Relaxed crystal structures

BaAcAg2 (P21/m), relaxed in r2SCAN:
{"group": "P2_1/m", "cell": {"a": 8.347, "b": 5.001, "c": 6.448, "beta": 86.98}, "sites": [["Ac", "2e", 0.1743, 0.25, 0.131], ["Ba", "2e", 0.684, 0.25, 0.3691], ["Ag", "2e", 0.0298, 0.25, 0.6333], ["Ag", "2e", 0.5418, 0.25, 0.891]]}

CsBa2PtAg5 (P-6m2), relaxed in r2SCAN:
{"group": "P-6m2", "cell": {"a": 4.763, "c": 14.09}, "sites": [["Cs", "1a", 0, 0, 0], ["Ba", "2g", 0, 0, 0.354], ["Ag", "2h", "1/3", "2/3", 0.1938], ["Ag", "2i", "2/3", "1/3", 0.194], ["Ag", "1d", "1/3", "2/3", 0.5], ["Pt", "1f", "2/3", "1/3", 0.5]]}

CsBa2Ag6 (P6/mmm), relaxed in r2SCAN:
{"group": "P6/mmm", "cell": {"a": 4.849, "c": 14.005}, "sites": [["Cs", "1a", 0, 0, 0], ["Ba", "2e", 0, 0, 0.3423], ["Ag", "2d", "1/3", "2/3", 0.5], ["Ag", "4h", "1/3", "2/3", 0.1936]]}

CsBa2PtAg4 (R-3m), relaxed in r2SCAN:
{"group": "R-3m", "cell": {"a": 4.775, "c": 39.43}, "sites": [["Cs", "3a", 0, 0, 0], ["Pt", "3b", 0, 0, 0.5], ["Ba", "6c", 0, 0, 0.1247], ["Ag", "6c", 0, 0, 0.4047], ["Ag", "6c", 0, 0, 0.2649]]}

CsAc2Ag5Sn (P-6m2), relaxed in r2SCAN:
{"group": "P-6m2", "cell": {"a": 4.856, "c": 13.656}, "sites": [["Cs", "1a", 0, 0, 0], ["Ac", "2g", 0, 0, 0.3401], ["Ag", "2h", "1/3", "2/3", 0.2046], ["Ag", "2i", "2/3", "1/3", 0.2068], ["Ag", "1d", "1/3", "2/3", 0.5], ["Sn", "1f", "2/3", "1/3", 0.5]]}

RbAc2Ag5Sn (P-6m2), relaxed in r2SCAN:
{"group": "P-6m2", "cell": {"a": 4.838, "c": 13.351}, "sites": [["Rb", "1a", 0, 0, 0], ["Ac", "2g", 0, 0, 0.3358], ["Ag", "2h", "1/3", "2/3", 0.1951], ["Ag", "2i", "2/3", "1/3", 0.1969], ["Ag", "1d", "1/3", "2/3", 0.5], ["Sn", "1f", "2/3", "1/3", 0.5]]}

CsAc2Ag5Au (P-6m2), relaxed in r2SCAN:
{"group": "P-6m2", "cell": {"a": 4.826, "c": 13.361}, "sites": [["Cs", "1a", 0, 0, 0], ["Ac", "2g", 0, 0, 0.3522], ["Ag", "2h", "1/3", "2/3", 0.2115], ["Ag", "2i", "2/3", "1/3", 0.2088], ["Ag", "1d", "1/3", "2/3", 0.5], ["Au", "1f", "2/3", "1/3", 0.5]]}
